Relaxed structures from a DFT study of these cases:
- the reaction O-H* + Ru(EtCp)2 → O-Ru(EtCp)* + EtCpH (Ru(EtCp)2 = bis(ethylcyclopentadienyl)ruthenium) at a full inhibitor layer of (dimethylamino)trimethylsilane (bound by SiMe3(NMe2) + H* → SiC3H9* + C2H7N; 2.0 per nm²), less one molecule per cell, on β-Si3N4(0001) with 6.0 OH and 6.0 NH per nm²
- bis(ethylcyclopentadienyl)ruthenium adsorbed on a full inhibitor layer of (dimethylamino)trimethylsilane (bound by SiMe3(NMe2) + H* → SiC3H9* + C2H7N; 2.0 per nm²), less one molecule per cell, on β-Si3N4(0001) with 6.0 OH and 6.0 NH per nm²
- the reaction O-[C3H9Si]* + Ru(EtCp)2 → O-Ru(EtCp)* + [C3H9Si]EtCp (Ru(EtCp)2 = bis(ethylcyclopentadienyl)ruthenium) at a full inhibitor layer of (dimethylamino)trimethylsilane (bound by SiMe3(NMe2) + H* → SiC3H9* + C2H7N; 2.0 per nm²), less one molecule per cell, on β-Si3N4(0001) with 6.0 OH and 6.0 NH per nm²
- the reaction O-[C3H9Si]* + Ru(EtCp)2 → O-Ru(EtCp)* + [C3H9Si]EtCp (Ru(EtCp)2 = bis(ethylcyclopentadienyl)ruthenium) at a full inhibitor layer of (dimethylamino)trimethylsilane (bound by SiMe3(NMe2) + H* → SiC3H9* + C2H7N; 2.0 per nm²) on β-Si3N4(0001) with 6.0 OH and 6.0 NH per nm²
- the reaction O-H* + Ru(EtCp)2 → O-Ru(EtCp)* + EtCpH (Ru(EtCp)2 = bis(ethylcyclopentadienyl)ruthenium) at a full inhibitor layer of (dimethylamino)trimethylsilane (bound by SiMe3(NMe2) + H* → SiC3H9* + C2H7N; 2.0 per nm²) on β-Si3N4(0001) with 6.0 OH and 6.0 NH per nm²
- bis(ethylcyclopentadienyl)ruthenium adsorbed on a full inhibitor layer of (dimethylamino)trimethylsilane (bound by SiMe3(NMe2) + H* → SiC3H9* + C2H7N; 2.0 per nm²) on β-Si3N4(0001) with 6.0 OH and 6.0 NH per nm²

They can include metastable forms and reference structures, such as a clean host or a free molecule. Learned potentials proposed many of the starting structures, and made any amorphous part.

A slab (C13H60N60O9RuSi47), relaxed in r2SCAN+rVV10 with the first 60 atoms held:
190
Lattice="13.1581 0 0 -6.5791 11.3953 0 0 0 27.5" pbc="T T F"
H 10.907 0.976 6
H 6.859 1.361 6
H 1.971 1.461 6
H 4.328 4.775 6
H 0.28 5.159 6
H 8.55 5.26 6
H -2.251 8.573 6
H 6.859 8.958 6
H 1.971 9.058 6
H 4.546 1.866 6.36
H -0.657 2.727 6.36
H 9.269 3.005 6.359
H -2.033 5.664 6.36
H 5.922 6.525 6.36
H 2.689 6.803 6.359
H 4.546 9.463 6.36
H -0.657 10.323 6.36
H -3.89 10.602 6.359
N 8.772 0 7.197
Si 10.487 0.212 7.197
Si 7.731 1.379 7.197
Si 1.52 2.207 7.197
N -0.203 2.392 7.197
N 4.609 2.426 7.197
N 8.752 2.779 7.197
N 2.193 3.798 7.197
Si 3.908 4.011 7.197
Si 1.152 5.177 7.197
Si 8.099 6.006 7.197
N -1.97 6.225 7.197
N 6.376 6.191 7.197
N 2.173 6.577 7.197
N -4.386 7.597 7.197
Si -2.672 7.809 7.197
Si 7.731 8.975 7.197
Si 1.52 9.804 7.197
N -0.203 9.989 7.197
N 4.609 10.023 7.197
N -4.406 10.375 7.197
N 4.386 0 8.649
N 10.985 1.02 8.649
N 1.97 1.372 8.649
N 6.783 1.406 8.649
Si 5.059 1.591 8.649
Si -1.152 2.42 8.649
Si 9.251 3.586 8.649
N -2.193 3.799 8.649
N 4.406 4.818 8.649
N 0.203 5.205 8.649
N 8.549 5.171 8.649
Si -1.52 5.389 8.649
Si 5.427 6.218 8.649
Si 2.672 7.384 8.649
N 4.386 7.597 8.649
N -2.173 8.617 8.649
N 1.97 8.969 8.649
N 6.782 9.003 8.649
Si 5.059 9.188 8.649
Si -1.152 10.017 8.649
Si -3.908 11.183 8.649
N 8.771 0.001 10.119
Si 10.49 0.201 10.101
Si 7.738 1.391 10.098
Si 1.507 2.21 10.096
N -0.22 2.392 10.099
N 4.616 2.41 10.101
N 8.765 2.791 10.097
N 2.19 3.8 10.118
Si 3.911 3.998 10.102
Si 1.159 5.189 10.1
Si 8.086 6.008 10.096
N -1.962 6.209 10.104
N 6.36 6.191 10.098
N 2.186 6.588 10.096
N -4.388 7.599 10.121
Si -2.668 7.796 10.101
Si 7.739 8.988 10.097
Si 1.508 9.806 10.094
N -0.219 9.987 10.098
N 4.617 10.009 10.102
N -4.394 10.387 10.095
N 1.969 1.383 11.539
N 6.798 1.427 11.549
N 8.552 5.185 11.542
N 1.974 8.978 11.536
N 6.799 9.028 11.549
N 10.983 1 11.557
Si 5.078 1.581 11.564
Si -1.158 2.402 11.566
Si 9.248 3.605 11.556
N 4.403 4.797 11.555
N 0.222 5.235 11.555
Si -1.498 5.385 11.569
Si 5.419 6.196 11.564
Si 2.674 7.399 11.554
N -2.177 8.595 11.556
Si 5.08 9.18 11.563
Si -1.16 9.997 11.562
Si -3.911 11.2 11.553
N -2.191 3.797 11.667
N 4.39 7.594 11.659
N -2.192 11.389 11.658
N -0.136 2.403 12.925
N 6.439 6.205 12.922
N -0.139 9.994 12.92
Si 10.478 0.227 13.021
Si 7.724 1.344 13.016
Si 1.545 2.218 13.005
N 4.576 2.437 12.976
N 8.752 2.728 12.958
Si 3.911 4.02 13.03
Si 1.157 5.145 13.021
Si 8.115 6.014 13.006
N -2.001 6.245 12.991
N 2.189 6.529 12.966
Si -2.677 7.828 13.023
Si 7.728 8.941 13.013
Si 1.538 9.812 12.994
N 4.577 10.039 12.985
N -4.402 10.324 12.956
N 2.205 3.795 13.148
N 2.2 11.387 13.147
N -4.377 7.591 13.16
H 4.1 1.814 13.628
H 9.529 2.655 13.612
H -2.498 5.618 13.625
H 2.965 6.444 13.625
H 4.071 9.406 13.605
H -3.627 10.249 13.61
H -0.582 2.764 13.759
H 5.986 6.53 13.772
H -0.587 10.319 13.767
H 1.89 7.999 14.132
H 5.997 9.573 14.147
H 1.847 0.425 14.197
H 6.03 1.985 14.218
H 8.404 4.229 14.215
H -0.578 5.764 14.163
O 10.943 1.104 14.301
O 2.052 1.37 14.314
O 6.769 1.362 14.341
O 4.402 4.828 14.342
O 0.185 5.178 14.335
O 8.622 5.172 14.32
O -2.204 8.722 14.294
O 2.052 8.951 14.296
O 6.75 8.975 14.323
H -1.192 3.47 15.916
Si 10.964 1.194 15.958
H 10.203 3.565 15.971
Ru 4.529 5.761 15.995
H 3.534 8.418 15.971
Si -2.204 8.73 15.955
H -4.639 9.21 16.118
H 0.237 9.163 16.107
H -0.668 10.673 16.141
H 0.226 0.729 16.151
H -3.077 6.419 16.166
H -1.309 6.435 16.248
H -3.692 10.698 16.222
H 8.512 0.958 16.265
C 11.07 3.014 16.348
H 1.357 6.862 16.335
H 5.874 10.633 16.317
H 2.726 10.787 16.336
H 6.167 8.036 16.472
C -3.723 9.646 16.524
C -0.67 9.636 16.489
C 12.473 0.299 16.576
C 9.402 0.44 16.633
C -2.214 6.967 16.556
C 3.961 7.678 16.634
H 1.703 4.405 16.771
C 5.351 7.485 16.916
C 1.723 6.503 17.303
C 3.205 6.68 17.344
H 11.112 3.181 17.428
H 0.182 4.994 17.437
C 1.266 5.067 17.523
H -2.259 6.925 17.648
H -3.798 9.631 17.615
H -0.6 9.664 17.581
H 12.547 0.368 17.665
H 9.394 0.48 17.725
C 5.464 6.381 17.813
C 4.154 5.887 18.076
H 1.275 7.161 18.06
H 6.387 5.949 18.168
H 1.549 4.704 18.513
H 3.921 5.014 18.667
